Relaxed structures from a DFT study of Al in place of Zr at the 180° domain wall on (100) in polar orthorhombic (Pca21) ZrO2

They can include metastable forms and reference structures, such as a clean host or a free molecule. Learned potentials proposed many of the starting structures, and made any amorphous part.

The defect with the wall at one place (AlO128Zr63, charge -1), relaxed in r2SCAN+rVV10:
192
Lattice="5.0826 5.0604 0 -5.0826 5.0604 0 -0.0706 -0.079 42.0612" pbc="T T T"
Zr 0.046 4.948 0.151
Zr 0.046 10.008 0.15
O -2.814 5.813 0.613
O 2.268 5.814 0.614
O -1.286 3.423 1.271
O -1.286 8.483 1.271
O 1.256 3.616 1.372
O 1.256 8.676 1.372
O -0.486 0.774 1.968
O -0.486 5.835 1.968
Zr -2.462 4.918 2.45
Zr 2.621 4.918 2.45
Zr 0.035 2.572 2.78
Zr 0.035 7.633 2.78
O -3.124 6.667 3.269
O 1.958 6.667 3.269
O -1.208 3.958 3.874
O 3.875 3.959 3.874
O -3.754 3.938 4.016
O 1.329 3.938 4.016
O -0.618 1.588 4.565
O -0.618 6.648 4.565
Zr -2.483 2.574 5.08
Zr -2.483 7.634 5.08
Zr 0.06 4.923 5.414
Zr 0.06 9.983 5.414
O -3.161 5.913 5.931
O 1.922 5.913 5.931
O -1.204 3.548 6.484
O -1.204 8.609 6.484
O 1.339 3.555 6.654
O 1.339 8.615 6.654
O -0.62 0.856 7.195
O -0.62 5.916 7.195
Zr -2.475 4.928 7.721
Zr 2.608 4.928 7.721
Zr 0.067 2.574 8.051
Zr 0.067 7.634 8.051
O -3.156 6.648 8.571
O 1.926 6.648 8.571
O -1.194 3.952 9.113
O 3.888 3.952 9.113
O -3.737 3.951 9.286
O 1.346 3.951 9.286
O -0.61 1.588 9.833
O -0.61 6.649 9.833
Zr -2.467 2.581 10.36
Zr -2.467 7.641 10.36
Zr 0.081 4.933 10.691
Zr 0.081 9.993 10.691
O -3.139 5.917 11.202
O 1.943 5.917 11.202
O -1.185 3.561 11.747
O -1.185 8.621 11.747
O 1.356 3.557 11.91
O 1.356 8.617 11.91
O -0.58 0.854 12.486
O -0.58 5.914 12.486
Zr -2.456 4.932 12.998
Zr 2.626 4.932 12.998
Zr 0.096 2.584 13.329
Zr 0.096 7.645 13.329
O -3.089 6.69 13.81
O 1.993 6.689 13.811
O -1.187 3.939 14.386
O 3.896 3.939 14.386
O -3.73 3.989 14.512
O 1.353 3.988 14.512
O -0.463 1.647 15.171
O -0.464 6.707 15.172
Zr -2.454 2.577 15.626
Zr -2.454 7.638 15.626
Zr -4.957 4.92 15.95
Zr 0.127 4.921 15.95
O -2.8 5.782 16.335
O 2.286 5.782 16.335
O 1.275 3.357 17.083
O -1.266 3.683 17.077
O 1.275 8.416 17.081
O -1.266 8.742 17.079
O 0.261 0.729 17.818
O 0.264 5.788 17.818
Zr -2.65 4.929 18.251
Zr 2.435 4.93 18.252
Zr -0.078 2.584 18.573
Zr -0.078 7.643 18.577
O -2.065 6.719 18.981
O 3.019 6.72 18.977
O -3.888 4.007 19.645
O 1.197 4.005 19.652
O -1.345 3.947 19.774
O 3.737 3.945 19.777
O 0.566 1.642 20.337
O 0.564 6.695 20.337
Zr -2.63 2.604 20.873
Zr 2.452 2.606 20.874
Zr -0.077 4.945 21.203
Zr -0.082 10.022 21.207
O -1.938 5.941 21.671
O 3.127 5.933 21.667
O 1.183 8.635 22.228
O 1.189 3.571 22.259
O -1.352 3.585 22.427
O -1.359 8.656 22.428
O 0.614 0.897 22.943
O 0.616 5.94 22.944
Zr 2.454 4.947 23.525
Zr -2.618 4.951 23.513
Zr -0.085 7.649 23.819
Zr -0.063 2.611 23.866
O 3.181 6.65 24.335
O -1.931 6.668 24.342
O -3.905 3.957 24.802
O 1.197 3.981 24.896
O 3.728 3.946 25.085
O -1.349 3.977 25.08
O 0.632 1.599 25.598
O 0.63 6.666 25.558
Zr -2.619 2.601 26.135
Zr 2.476 2.596 26.183
Zr -0.091 5.045 26.545
Zr -0.088 9.996 26.462
O -1.946 5.934 26.981
O 3.121 5.9 27
O -3.803 3.725 27.333
O 1.194 3.628 27.529
O -1.352 3.557 27.723
O -1.258 8.555 27.807
O 0.596 0.926 28.212
O 0.546 6.099 28.261
Zr -2.722 4.887 28.759
Zr 2.45 4.909 28.764
Zr -0.131 2.574 29.087
Al -0.323 7.482 29.223
O -1.958 6.606 29.62
O 3.169 6.586 29.65
O 1.026 8.86 29.994
O 1.099 3.94 30.149
O -1.479 3.924 30.347
O 3.635 3.883 30.337
O 0.596 1.514 30.849
O 0.455 6.628 30.838
Zr 2.303 7.593 31.311
Zr 2.393 2.535 31.365
Zr 4.897 4.889 31.644
Zr -0.179 4.911 31.687
O 3.047 5.893 32.227
O -2.006 5.903 32.272
O 1.084 8.619 32.734
O 1.091 3.535 32.77
O -1.463 3.521 32.959
O -1.447 8.589 32.961
O 0.507 0.836 33.49
O 0.534 5.911 33.488
Zr -2.719 4.906 33.986
Zr 2.376 4.912 33.984
Zr -0.173 2.554 34.306
Zr -0.174 7.613 34.319
O -2.013 6.616 34.883
O 3.063 6.617 34.881
O -3.987 3.911 35.398
O 1.098 3.922 35.404
O -1.445 3.934 35.584
O 3.64 3.933 35.583
O 0.524 1.562 36.137
O 0.519 6.623 36.14
Zr 2.376 2.554 36.623
Zr 2.378 7.612 36.623
Zr -0.161 4.901 36.956
Zr 4.922 4.905 36.957
O -2.02 5.895 37.51
O 3.064 5.894 37.509
O 1.11 3.543 38.049
O 1.111 8.606 38.045
O -1.436 3.516 38.192
O -1.437 8.578 38.192
O 0.486 0.812 38.801
O 0.488 5.873 38.801
Zr -2.678 4.908 39.257
Zr 2.404 4.907 39.258
Zr -0.177 2.561 39.589
Zr -0.178 7.621 39.587
O -2.146 6.699 40.104
O 2.937 6.699 40.104
O -3.901 3.867 40.691
O 1.182 3.867 40.693
O -1.361 4.052 40.797
O 3.722 4.051 40.797
O 0.192 1.668 41.454
O 0.191 6.728 41.454
Zr -2.691 2.534 41.887
Zr 2.393 2.534 41.887

The defect with the wall at one place (AlO128Zr63, charge -1), relaxed in r2SCAN+rVV10:
192
Lattice="5.0826 5.0604 0 -5.0826 5.0604 0 -0.0706 -0.079 42.0612" pbc="T T T"
Zr 0.064 4.965 0.181
Zr 0.062 10.024 0.182
O -2.833 5.827 0.609
O 2.253 5.827 0.608
O -1.275 3.447 1.267
O -1.274 8.507 1.264
O 1.266 3.629 1.373
O 1.266 8.688 1.375
O -0.496 0.799 1.956
O -0.497 5.859 1.955
Zr -2.466 4.937 2.48
Zr 2.619 4.936 2.48
Zr 0.033 2.591 2.809
Zr 0.034 7.65 2.813
O -3.139 6.683 3.259
O 1.947 6.683 3.263
O -1.215 3.979 3.874
O 3.87 3.98 3.866
O -3.761 3.951 4.023
O 1.321 3.953 4.02
O -0.641 1.604 4.549
O -0.638 6.656 4.548
Zr -2.496 2.593 5.113
Zr 2.586 2.591 5.112
Zr 0.042 4.937 5.444
Zr 0.047 10.014 5.448
O -3.181 5.935 5.926
O 1.882 5.944 5.931
O -1.224 3.564 6.49
O -1.217 8.628 6.458
O 1.316 3.576 6.67
O 1.324 8.647 6.672
O -0.66 0.894 7.178
O -0.663 5.937 7.178
Zr -2.492 4.939 7.767
Zr 2.581 4.943 7.755
Zr 0.027 2.601 8.107
Zr 0.05 7.639 8.059
O -3.224 6.637 8.583
O 1.889 6.655 8.59
O 3.87 3.945 9.038
O -1.233 3.969 9.133
O -3.764 3.935 9.329
O 1.313 3.967 9.323
O -0.673 1.588 9.836
O -0.67 6.653 9.796
Zr -2.513 2.587 10.425
Zr 2.583 2.591 10.378
Zr 0.053 9.988 10.702
Zr 0.056 5.038 10.787
O -3.158 5.892 11.245
O 1.908 5.926 11.225
O -1.315 8.779 11.57
O -1.229 3.621 11.769
O 1.318 3.548 11.966
O 1.222 8.546 12.05
O -0.633 0.919 12.453
O -0.583 6.093 12.501
Zr -2.485 4.9 13.006
Zr 2.688 4.879 13.001
Zr 0.097 2.565 13.329
Al 0.286 7.476 13.466
O -3.205 6.576 13.894
O 1.921 6.596 13.863
O -1.059 8.848 14.232
O -1.133 3.931 14.39
O -3.668 3.875 14.581
O 1.446 3.915 14.592
O -0.633 1.503 15.089
O -0.491 6.618 15.079
Zr -2.427 2.526 15.608
Zr -2.336 7.583 15.554
Zr -4.931 4.881 15.886
Zr 0.145 4.902 15.929
O -3.084 5.886 16.471
O 1.969 5.897 16.517
O -1.125 3.527 17.01
O -1.118 8.612 16.974
O 1.429 3.515 17.206
O 1.413 8.583 17.207
O -0.546 0.829 17.728
O -0.573 5.904 17.726
Zr -2.409 4.904 18.228
Zr 2.685 4.899 18.23
Zr 0.137 2.545 18.548
Zr 0.138 7.604 18.56
O -3.104 6.604 19.127
O 1.972 6.603 19.129
O -1.133 3.913 19.643
O -1.13 8.963 19.637
O -3.675 3.92 19.835
O 1.411 3.92 19.836
O -0.569 1.549 20.369
O -0.564 6.611 20.372
Zr -2.412 2.542 20.87
Zr -2.414 7.601 20.87
Zr -4.957 4.899 21.198
Zr 0.126 4.895 21.197
O -3.113 5.895 21.758
O 1.971 5.896 21.759
O -1.144 3.534 22.284
O -1.144 8.597 22.28
O 1.397 3.523 22.464
O 1.397 8.585 22.464
O -0.567 0.833 23.013
O -0.569 5.894 23.012
Zr -2.426 4.907 23.51
Zr 2.657 4.907 23.509
Zr 0.117 2.553 23.841
Zr 0.117 7.613 23.839
O -3.109 6.625 24.386
O 1.974 6.626 24.386
O -1.154 3.92 24.922
O 3.928 3.92 24.921
O -3.697 3.935 25.085
O 1.385 3.935 25.085
O -0.558 1.575 25.668
O -0.557 6.636 25.668
Zr -2.434 2.556 26.148
Zr -2.434 7.616 26.147
Zr -4.969 4.901 26.478
Zr 0.113 4.901 26.478
O -3.079 5.866 26.992
O 2.003 5.866 26.992
O -1.176 3.559 27.564
O -1.176 8.62 27.564
O 1.364 3.502 27.686
O 1.364 8.563 27.686
O -0.46 0.788 28.351
O -0.46 5.849 28.352
Zr -2.45 4.924 28.776
Zr 2.632 4.924 28.776
Zr 0.122 2.578 29.098
Zr 0.123 7.639 29.098
O -2.799 6.778 29.515
O 2.285 6.778 29.515
O -1.27 3.822 30.256
O 3.812 3.822 30.256
O -3.812 4.149 30.255
O 1.27 4.15 30.255
O 0.26 1.721 30.998
O 0.261 6.781 30.998
Zr -2.668 2.585 31.402
Zr 2.415 2.585 31.401
Zr -0.091 4.928 31.723
Zr -0.091 9.988 31.723
O -2.083 5.856 32.161
O 3 5.856 32.161
O 1.177 3.515 32.825
O 1.178 8.575 32.825
O -1.366 3.566 32.943
O -1.366 8.627 32.943
O 0.532 0.816 33.525
O 0.532 5.877 33.525
Zr -2.653 4.917 34.019
Zr 2.429 4.917 34.019
Zr -0.109 2.571 34.352
Zr -0.109 7.632 34.352
O -1.992 6.657 34.843
O 3.09 6.657 34.843
O -3.926 3.952 35.426
O 1.157 3.952 35.426
O -1.385 3.947 35.576
O 3.698 3.947 35.576
O 0.554 1.593 36.142
O 0.554 6.653 36.142
Zr -2.659 2.578 36.653
Zr 2.423 2.579 36.653
Zr -0.116 4.925 36.991
Zr -0.116 9.985 36.991
O -1.994 5.906 37.491
O 3.089 5.905 37.491
O 1.15 3.555 38.053
O 1.15 8.616 38.053
O -1.398 3.54 38.188
O -1.398 8.6 38.188
O 0.509 0.828 38.798
O 0.508 5.887 38.799
Zr -2.647 4.924 39.287
Zr 2.435 4.923 39.287
Zr -0.154 2.579 39.618
Zr -0.153 7.64 39.618
O -2.135 6.725 40.095
O 2.945 6.726 40.093
O -3.876 3.884 40.693
O 1.207 3.882 40.693
O -1.335 4.076 40.792
O 3.748 4.076 40.791
O 0.184 1.687 41.452
O 0.189 6.747 41.451
Zr -2.675 2.548 41.917
Zr 2.407 2.548 41.917

The defect with the wall at one place (AlO128Zr63, charge -1), relaxed in r2SCAN+rVV10:
192
Lattice="5.0826 5.0604 0 -5.0826 5.0604 0 -0.0706 -0.079 42.0612" pbc="T T T"
Zr 0.065 4.954 0.163
Zr 0.065 10.015 0.163
O -2.804 5.82 0.614
O 2.278 5.82 0.614
O -1.266 3.432 1.271
O -1.267 8.492 1.271
O 1.274 3.622 1.373
O 1.274 8.682 1.373
O -0.472 0.784 1.967
O -0.473 5.844 1.967
Zr -2.446 4.925 2.462
Zr 2.636 4.925 2.462
Zr 0.052 2.579 2.793
Zr 0.052 7.64 2.793
O -3.109 6.675 3.268
O 1.973 6.675 3.268
O -1.191 3.967 3.876
O 3.891 3.967 3.876
O -3.738 3.944 4.017
O 1.345 3.944 4.017
O -0.603 1.594 4.563
O -0.603 6.655 4.564
Zr -2.468 2.582 5.092
Zr -2.468 7.642 5.092
Zr 0.076 4.93 5.427
Zr 0.076 9.991 5.427
O -3.146 5.92 5.93
O 1.937 5.92 5.93
O -1.188 3.554 6.487
O -1.188 8.614 6.487
O 1.354 3.563 6.657
O 1.354 8.623 6.656
O -0.605 0.863 7.194
O -0.605 5.924 7.194
Zr -2.46 4.934 7.734
Zr 2.623 4.934 7.734
Zr 0.082 2.579 8.065
Zr 0.082 7.64 8.065
O -3.141 6.655 8.571
O 1.941 6.655 8.571
O -1.18 3.96 9.116
O 3.903 3.96 9.117
O -3.722 3.956 9.288
O 1.361 3.956 9.289
O -0.595 1.594 9.833
O -0.595 6.654 9.833
Zr -2.453 2.588 10.373
Zr -2.453 7.649 10.373
Zr -4.988 4.939 10.705
Zr 0.096 4.941 10.706
O -3.125 5.923 11.202
O 1.959 5.921 11.201
O -1.171 3.566 11.751
O -1.171 8.626 11.752
O 1.37 3.564 11.914
O 1.37 8.623 11.912
O -0.566 0.86 12.485
O -0.564 5.921 12.487
Zr -2.443 4.937 13.011
Zr 2.64 4.936 13.012
Zr 0.11 2.588 13.343
Zr 0.11 7.651 13.345
O -3.072 6.699 13.812
O 2.008 6.695 13.811
O -1.174 3.944 14.389
O 3.908 3.945 14.393
O -3.717 3.999 14.511
O 1.364 3.993 14.519
O -0.447 1.65 15.169
O -0.447 6.713 15.175
Zr -2.442 2.578 15.64
Zr -2.441 7.645 15.64
Zr -4.937 4.929 15.969
Zr 0.135 4.92 15.962
O -2.769 5.787 16.335
O 2.288 5.787 16.344
O 1.287 3.362 17.094
O -1.253 3.675 17.087
O 1.281 8.416 17.063
O -1.259 8.756 17.091
O 0.293 0.749 17.818
O 0.267 5.785 17.825
Zr -2.628 4.933 18.264
Zr 2.429 4.928 18.275
Zr -0.059 2.597 18.613
Zr -0.077 7.645 18.569
O -2.059 6.726 19.001
O 3.047 6.709 18.988
O -3.888 3.987 19.585
O 1.206 4.011 19.68
O 3.74 3.935 19.8
O -1.336 3.961 19.798
O 0.578 6.704 20.323
O 0.577 1.633 20.366
Zr -2.626 2.606 20.868
Zr 2.468 2.602 20.912
Zr -0.082 9.983 21.201
Zr -0.087 5.036 21.278
O -1.968 5.92 21.679
O 3.098 5.882 21.701
O 1.275 8.762 22.093
O 1.195 3.615 22.279
O -1.348 3.557 22.447
O -1.26 8.553 22.529
O 0.584 0.91 22.953
O 0.532 6.084 22.997
Zr -2.719 4.884 23.488
Zr 2.451 4.91 23.492
Zr -0.123 2.576 23.818
Al -0.326 7.481 23.952
O -1.966 6.611 24.34
O 3.161 6.593 24.367
O 1.036 8.874 24.741
O 1.107 3.946 24.884
O -1.469 3.924 25.074
O 3.644 3.881 25.06
O 0.592 1.524 25.582
O 0.452 6.636 25.565
Zr 2.308 7.596 26.04
Zr 2.396 2.539 26.094
Zr -0.173 4.914 26.416
Zr 4.906 4.888 26.372
O -2.004 5.904 26.997
O 3.049 5.892 26.95
O 1.097 3.536 27.499
O 1.091 8.617 27.467
O -1.457 3.525 27.689
O -1.442 8.592 27.69
O 0.514 0.836 28.215
O 0.54 5.913 28.212
Zr -2.714 4.908 28.716
Zr 2.38 4.914 28.712
Zr -0.165 2.555 29.034
Zr -0.166 7.615 29.047
O -2.002 6.613 29.614
O 3.073 6.614 29.611
O -3.982 3.914 30.125
O 1.104 3.924 30.13
O -1.44 3.929 30.322
O 3.645 3.929 30.321
O 0.539 1.559 30.854
O 0.535 6.62 30.856
Zr 2.382 2.552 31.356
Zr 2.384 7.61 31.357
Zr -0.155 4.905 31.683
Zr 4.928 4.909 31.684
O -1.999 5.907 32.247
O 3.086 5.906 32.246
O 1.113 3.544 32.77
O 1.114 8.606 32.767
O -1.428 3.534 32.953
O -1.428 8.595 32.953
O 0.541 0.845 33.494
O 0.543 5.905 33.493
Zr -2.688 4.917 33.996
Zr 2.394 4.916 33.998
Zr -0.147 2.561 34.327
Zr -0.147 7.621 34.325
O -1.996 6.628 34.878
O 3.086 6.628 34.878
O -3.961 3.928 35.406
O 1.122 3.929 35.408
O -1.418 3.941 35.581
O 3.664 3.941 35.581
O 0.542 1.572 36.138
O 0.542 6.633 36.137
Zr -2.682 2.563 36.635
Zr 2.401 2.563 36.635
Zr -0.138 4.912 36.969
Zr -0.138 9.972 36.969
O -2 5.901 37.507
O 3.082 5.901 37.507
O 1.132 3.551 38.049
O 1.132 8.611 38.049
O -1.415 3.527 38.192
O -1.415 8.587 38.192
O 0.506 0.82 38.8
O 0.506 5.88 38.8
Zr -2.658 4.915 39.269
Zr 2.425 4.915 39.269
Zr -0.159 2.569 39.6
Zr -0.159 7.629 39.6
O -2.13 6.709 40.102
O 2.953 6.709 40.102
O -3.881 3.874 40.694
O 1.202 3.874 40.694
O -1.34 4.061 40.797
O 3.743 4.061 40.797
O 0.204 1.675 41.454
O 0.204 6.735 41.454
Zr -2.671 2.541 41.899
Zr 2.411 2.541 41.899

The defect with the wall at one place (AlO128Zr63, charge -1), relaxed in r2SCAN+rVV10:
192
Lattice="5.0826 5.0604 0 -5.0826 5.0604 0 -0.0706 -0.079 42.0612" pbc="T T T"
Zr 0.066 4.957 0.163
Zr 0.066 10.017 0.163
O -2.805 5.822 0.614
O 2.278 5.822 0.614
O -1.267 3.434 1.271
O -1.267 8.495 1.271
O 1.274 3.624 1.374
O 1.274 8.684 1.374
O -0.474 0.786 1.966
O -0.474 5.846 1.966
Zr -2.447 4.928 2.463
Zr 2.635 4.928 2.463
Zr 0.051 2.582 2.793
Zr 0.051 7.642 2.793
O -3.112 6.677 3.268
O 1.971 6.677 3.268
O -1.193 3.969 3.876
O 3.889 3.969 3.876
O -3.74 3.946 4.018
O 1.343 3.946 4.018
O -0.607 1.596 4.563
O -0.607 6.657 4.563
Zr -2.47 2.584 5.093
Zr -2.47 7.644 5.093
Zr 0.073 4.933 5.428
Zr 0.073 9.993 5.428
O -3.151 5.924 5.931
O 1.932 5.923 5.931
O -1.192 3.556 6.487
O -1.192 8.617 6.487
O 1.35 3.567 6.659
O 1.35 8.627 6.659
O -0.612 0.867 7.193
O -0.611 5.927 7.193
Zr -2.464 4.937 7.736
Zr 2.618 4.937 7.736
Zr 0.077 2.582 8.066
Zr 0.076 7.642 8.066
O -3.15 6.655 8.574
O 1.932 6.654 8.574
O -1.185 3.962 9.117
O 3.897 3.962 9.117
O -3.727 3.956 9.294
O 1.356 3.956 9.295
O -0.608 1.593 9.827
O -0.609 6.654 9.827
Zr -2.459 2.59 10.377
Zr -2.459 7.65 10.377
Zr -4.997 4.943 10.707
Zr 0.086 4.945 10.707
O -3.144 5.932 11.209
O 1.942 5.931 11.209
O -1.178 3.568 11.751
O -1.178 8.628 11.753
O 1.363 3.572 11.928
O 1.363 8.63 11.925
O -0.595 0.875 12.468
O -0.593 5.936 12.468
Zr -2.453 4.942 13.016
Zr 2.631 4.943 13.017
Zr 0.097 2.589 13.347
Zr 0.095 7.651 13.351
O -3.12 6.672 13.839
O 1.959 6.67 13.839
O -1.169 3.967 14.388
O 3.912 3.97 14.393
O -3.712 3.974 14.546
O 1.37 3.968 14.552
O -0.561 1.616 15.12
O -0.567 6.674 15.124
Zr -2.441 2.599 15.652
Zr -2.444 7.662 15.655
Zr 0.111 4.944 15.988
Zr -4.973 4.954 15.992
O 2.015 5.894 16.447
O -3.072 5.905 16.453
O -1.175 3.594 17.032
O -1.178 8.656 17.037
O 1.366 8.597 17.131
O 1.362 3.54 17.164
O -0.443 0.833 17.812
O -0.438 5.888 17.803
Zr -2.437 4.962 18.279
Zr 2.631 4.955 18.288
Zr 0.135 2.627 18.635
Zr 0.138 7.686 18.583
O -2.77 6.819 19.001
O 2.313 6.816 18.968
O -1.255 3.878 19.741
O 3.82 3.854 19.743
O -3.81 4.181 19.658
O 1.283 4.187 19.745
O 0.285 6.828 20.435
O 0.264 1.735 20.477
Zr -2.629 2.61 20.887
Zr 2.456 2.613 20.926
Zr -0.07 9.97 21.221
Zr -0.076 5.044 21.288
O -2.054 5.884 21.633
O 3.005 5.833 21.652
O 1.274 8.705 22.146
O 1.204 3.578 22.311
O -1.333 3.575 22.438
O -1.259 8.559 22.524
O 0.556 0.87 22.98
O 0.502 6.05 23.02
Zr -2.713 4.874 23.49
Zr 2.45 4.904 23.496
Zr -0.114 2.575 23.816
Al -0.334 7.479 23.949
O -1.983 6.618 24.324
O 3.144 6.608 24.34
O 1.055 8.899 24.78
O 1.119 3.951 24.895
O -1.451 3.921 25.068
O 3.661 3.874 25.052
O 0.579 1.54 25.591
O 0.446 6.649 25.564
Zr 2.317 7.6 26.038
Zr 2.4 2.541 26.094
Zr -0.164 4.917 26.415
Zr -0.162 9.945 26.373
O 3.047 5.886 26.938
O -2.007 5.898 26.988
O 1.106 3.536 27.503
O 1.101 8.61 27.479
O -1.447 3.525 27.685
O -1.433 8.592 27.687
O 0.519 0.833 28.217
O 0.542 5.911 28.213
Zr -2.706 4.907 28.716
Zr 2.388 4.915 28.709
Zr -0.157 2.555 29.033
Zr -0.157 7.617 29.048
O -1.998 6.616 29.61
O 3.077 6.618 29.606
O -3.974 3.918 30.129
O 1.112 3.927 30.13
O -1.432 3.93 30.32
O 3.653 3.931 30.319
O 0.544 1.562 30.854
O 0.541 6.623 30.856
Zr 2.389 2.554 31.354
Zr 2.391 7.612 31.356
Zr -0.148 4.907 31.682
Zr 4.934 4.91 31.684
O -1.994 5.908 32.245
O 3.09 5.907 32.244
O 1.12 3.545 32.77
O 1.12 8.606 32.767
O -1.422 3.536 32.952
O -1.422 8.597 32.952
O 0.546 0.846 33.494
O 0.547 5.906 33.493
Zr -2.683 4.918 33.996
Zr 2.4 4.917 33.997
Zr -0.142 2.562 34.327
Zr -0.142 7.622 34.325
O -1.993 6.63 34.878
O 3.09 6.63 34.877
O -3.956 3.93 35.406
O 1.127 3.931 35.407
O -1.414 3.943 35.581
O 3.669 3.942 35.581
O 0.546 1.574 36.138
O 0.546 6.635 36.137
Zr -2.679 2.565 36.634
Zr 2.404 2.565 36.635
Zr -0.135 4.914 36.969
Zr -0.135 9.974 36.968
O -1.997 5.903 37.507
O 3.085 5.903 37.506
O 1.135 3.553 38.049
O 1.135 8.613 38.049
O -1.412 3.529 38.192
O -1.412 8.589 38.192
O 0.508 0.822 38.8
O 0.508 5.882 38.8
Zr -2.656 4.917 39.269
Zr 2.427 4.917 39.269
Zr -0.157 2.571 39.6
Zr -0.157 7.631 39.6
O -2.129 6.711 40.103
O 2.953 6.711 40.102
O -3.88 3.876 40.694
O 1.203 3.876 40.694
O -1.339 4.063 40.797
O 3.744 4.063 40.797
O 0.204 1.677 41.454
O 0.204 6.738 41.454
Zr -2.671 2.543 41.899
Zr 2.412 2.543 41.899

The defect with the wall at one place (AlO128Zr63, charge -1), relaxed in r2SCAN+rVV10:
192
Lattice="5.0826 5.0604 0 -5.0826 5.0604 0 -0.0706 -0.079 42.0612" pbc="T T T"
Zr 0.086 4.969 0.16
Zr 0.085 10.029 0.16
O -2.796 5.828 0.614
O 2.288 5.828 0.614
O -1.254 3.435 1.268
O -1.254 8.495 1.268
O 1.285 3.627 1.374
O 1.285 8.687 1.374
O -0.465 0.786 1.964
O -0.465 5.846 1.964
Zr -2.436 4.922 2.46
Zr 2.647 4.922 2.46
Zr 0.06 2.58 2.791
Zr 0.06 7.64 2.791
O -3.106 6.668 3.268
O 1.977 6.668 3.268
O -1.187 3.958 3.876
O 3.896 3.958 3.876
O -3.733 3.936 4.02
O 1.35 3.936 4.02
O -0.601 1.582 4.561
O -0.601 6.643 4.561
Zr -2.467 2.565 5.092
Zr -2.467 7.625 5.092
Zr 0.075 4.917 5.427
Zr 0.075 9.977 5.427
O -3.149 5.904 5.932
O 1.934 5.904 5.932
O -1.191 3.534 6.487
O -1.191 8.594 6.487
O 1.349 3.543 6.661
O 1.349 8.604 6.661
O -0.616 0.841 7.193
O -0.616 5.902 7.193
Zr -2.466 4.906 7.736
Zr 2.617 4.907 7.736
Zr 0.073 2.554 8.066
Zr 0.073 7.614 8.066
O -3.159 6.619 8.576
O 1.923 6.619 8.576
O -1.193 3.925 9.118
O 3.89 3.925 9.119
O -3.733 3.919 9.3
O 1.35 3.919 9.3
O -0.619 1.553 9.826
O -0.619 6.614 9.826
Zr -2.47 2.545 10.379
Zr -2.47 7.605 10.379
Zr 0.072 4.902 10.708
Zr 0.072 9.962 10.708
O -3.16 5.889 11.215
O 1.924 5.889 11.215
O -1.191 3.52 11.753
O -1.192 8.58 11.754
O 1.348 3.526 11.936
O 1.348 8.585 11.936
O -0.621 0.827 12.463
O -0.62 5.887 12.462
Zr -2.469 4.888 13.021
Zr 2.614 4.888 13.021
Zr 0.075 2.534 13.349
Zr 0.074 7.594 13.352
O -3.158 6.604 13.849
O 1.924 6.602 13.851
O -1.191 3.907 14.393
O 3.891 3.908 14.395
O -3.733 3.904 14.568
O 1.351 3.902 14.57
O -0.612 1.536 15.1
O -0.613 6.596 15.101
Zr -2.469 2.529 15.661
Zr -2.471 7.589 15.664
Zr 0.077 4.878 15.994
Zr 0.075 9.946 15.993
O -3.149 5.864 16.479
O 1.935 5.866 16.488
O -1.191 3.499 17.035
O -1.191 8.561 17.038
O 1.347 3.503 17.202
O 1.351 8.562 17.19
O -0.604 0.801 17.747
O -0.602 5.865 17.738
Zr -2.461 4.871 18.292
Zr 2.612 4.869 18.302
Zr 0.075 7.582 18.624
Zr 0.076 2.508 18.66
O -3.119 6.614 19.1
O 1.941 6.596 19.123
O -1.195 3.897 19.686
O 3.887 3.894 19.697
O -3.731 3.911 19.786
O 1.353 3.909 19.819
O -0.548 1.529 20.417
O -0.558 6.616 20.379
Zr -2.488 2.534 20.934
Zr -2.48 7.59 20.923
Zr 0.094 4.897 21.283
Zr 0.119 9.858 21.282
O -3.04 5.811 21.682
O 2.076 5.781 21.75
O -1.218 3.529 22.312
O 1.303 3.413 22.425
O -1.214 8.5 22.412
O 1.351 8.483 22.382
O -0.464 5.832 23.008
O -0.235 0.681 23.077
Zr -2.522 4.841 23.471
Zr 2.675 4.897 23.529
Zr -0.023 2.55 23.854
Al -0.636 7.376 23.906
O 2.952 6.746 24.307
O -2.398 6.768 24.29
O 1.294 4.139 24.936
O -1.25 3.921 25.009
O -1.231 8.857 25.013
O -3.724 4.277 25.071
O 0.383 6.786 25.401
O 0.439 1.742 25.699
Zr -2.713 2.651 26.014
Zr 2.397 2.632 26.15
Zr -0.071 5.029 26.381
Zr -0.078 10.011 26.407
O 3.028 5.933 26.91
O -1.962 5.968 26.944
O 1.147 3.617 27.531
O -1.39 3.609 27.645
O 1.137 8.621 27.551
O -1.389 8.681 27.684
O 0.584 0.897 28.222
O 0.563 5.987 28.182
Zr -2.645 4.96 28.7
Zr 2.426 5.001 28.698
Zr -0.115 2.633 29.025
Zr -0.113 7.697 29.057
O -1.969 6.682 29.596
O 3.117 6.701 29.589
O 1.152 3.999 30.129
O -3.922 4.001 30.15
O -1.384 3.997 30.302
O 3.695 3.998 30.314
O 0.586 6.684 30.845
O 0.566 1.637 30.853
Zr 2.425 2.612 31.341
Zr -2.647 2.618 31.351
Zr -0.104 4.968 31.677
Zr 4.977 4.973 31.681
O -1.961 5.963 32.236
O 3.12 5.964 32.237
O 1.157 3.597 32.766
O 1.158 8.654 32.77
O -1.382 3.59 32.941
O -1.384 8.651 32.945
O 0.583 0.896 33.491
O 0.58 5.956 33.488
Zr -2.647 4.965 33.989
Zr 2.434 4.963 33.989
Zr -0.108 2.611 34.321
Zr -0.109 7.673 34.319
O -1.96 6.675 34.873
O 3.124 6.676 34.871
O -3.922 3.974 35.404
O 1.16 3.973 35.403
O -1.382 3.985 35.574
O 3.7 3.984 35.576
O 0.574 1.614 36.134
O 0.575 6.674 36.133
Zr -2.648 2.6 36.628
Zr 2.434 2.6 36.629
Zr -0.105 4.952 36.964
Zr 4.977 4.951 36.964
O -1.972 5.935 37.504
O 3.111 5.935 37.504
O 1.16 3.582 38.045
O 1.16 8.642 38.045
O -1.385 3.558 38.187
O -1.385 8.619 38.187
O 0.534 0.849 38.798
O 0.534 5.909 38.798
Zr -2.632 4.938 39.264
Zr 2.45 4.938 39.264
Zr -0.135 2.595 39.596
Zr -0.135 7.656 39.596
O -2.104 6.73 40.101
O 2.978 6.731 40.101
O -3.858 3.892 40.69
O 1.225 3.892 40.69
O -1.319 4.081 40.795
O 3.764 4.081 40.795
O 0.227 1.691 41.45
O 0.228 6.751 41.45
Zr -2.657 2.55 41.896
Zr 2.425 2.55 41.896
